Relaxed point defects in LiPa3O8 (Pm-3m)

Each is one defect in a periodic cell, named by the atoms that it adds and removes. Nearby atoms may have rearranged, and its site needn't be the most stable one. Unless it was free, the lattice is the bulk crystal's, which may come from another functional.

One O vacancy (Li8O63Pa24, net moment 1.6 μB), relaxed in r2SCAN:
95
Lattice="10.6409 0 0 0 10.6409 0 10.6409 10.6409 10.6409" pbc="T T T"
Pa 7.996 2.663 -0.001
Pa 2.663 7.996 -0.001
Pa 7.977 7.977 0.004
Li 5.299 5.299 0.134
O 4.014 4.014 1.319
O 3.741 1.418 1.418
O 6.687 1.351 1.351
O 9.359 1.389 1.389
O 1.418 3.741 1.418
O 6.695 3.932 1.36
O 9.262 3.997 1.391
O 1.351 6.687 1.351
O 3.932 6.695 1.36
O 6.66 6.66 1.362
O 9.251 6.713 1.371
O 3.997 9.262 1.391
O 6.713 9.251 1.371
O 9.291 9.291 1.351
O 1.389 9.359 1.389
Pa 5.315 2.654 2.654
Pa 10.568 2.734 2.734
Pa 2.654 5.315 2.654
Pa 7.954 5.331 2.663
Pa 5.331 7.954 2.663
Pa 10.64 7.996 2.663
Pa 2.734 10.568 2.734
Pa 7.996 10.64 2.663
O 12.058 12.058 3.741
O 3.897 3.897 3.897
O 6.644 3.941 3.941
O 3.941 6.644 3.941
O 9.26 6.722 3.944
O 12.001 6.695 3.932
O 6.722 9.26 3.944
O 9.303 9.303 3.95
O 6.695 12.001 3.932
O 9.229 3.992 3.992
O 11.96 4.014 4.014
O 6.674 6.674 3.962
O 3.992 9.229 3.992
O 12.032 9.262 3.997
O 4.014 11.96 4.014
O 9.262 12.032 3.997
Li 10.775 5.299 5.299
Pa 7.983 7.983 5.323
Pa 13.303 7.954 5.331
Li 5.299 10.775 5.299
Pa 7.954 13.303 5.331
Pa 13.295 13.295 5.315
Li 5.391 5.391 5.391
Li 10.509 10.509 5.443
O 14.582 14.582 6.644
O 6.677 6.677 6.677
O 9.261 6.703 6.703
O 12.003 6.66 6.66
O 14.603 6.674 6.674
O 6.703 9.261 6.703
O 9.291 9.291 6.672
O 12.012 9.251 6.713
O 14.585 9.26 6.722
O 6.66 12.003 6.66
O 9.251 12.012 6.713
O 11.992 11.992 6.687
O 14.573 12.001 6.695
O 6.674 14.603 6.674
O 9.26 14.585 6.722
O 12.001 14.573 6.695
Pa 10.645 7.977 7.977
Pa 15.964 7.983 7.983
Pa 7.977 10.645 7.977
Pa 13.304 10.64 7.996
Pa 10.64 13.304 7.996
Pa 15.972 13.303 7.954
Pa 7.983 15.964 7.983
Pa 13.303 15.972 7.954
O 14.632 14.632 9.229
O 9.267 9.267 9.267
O 11.992 9.291 9.291
O 14.591 9.303 9.303
O 17.313 9.291 9.291
O 9.291 11.992 9.291
O 14.638 12.032 9.262
O 17.354 12.012 9.251
O 9.303 14.591 9.303
O 12.032 14.638 9.262
O 17.363 14.585 9.26
O 9.291 17.313 9.291
O 17.344 17.344 9.261
O 12.012 17.354 9.251
O 14.585 17.363 9.26
O 12.03 12.03 9.359
Li 10.464 10.464 10.464
Li 16.084 10.509 10.509
Li 10.509 16.084 10.509
Pa 13.375 13.375 10.568
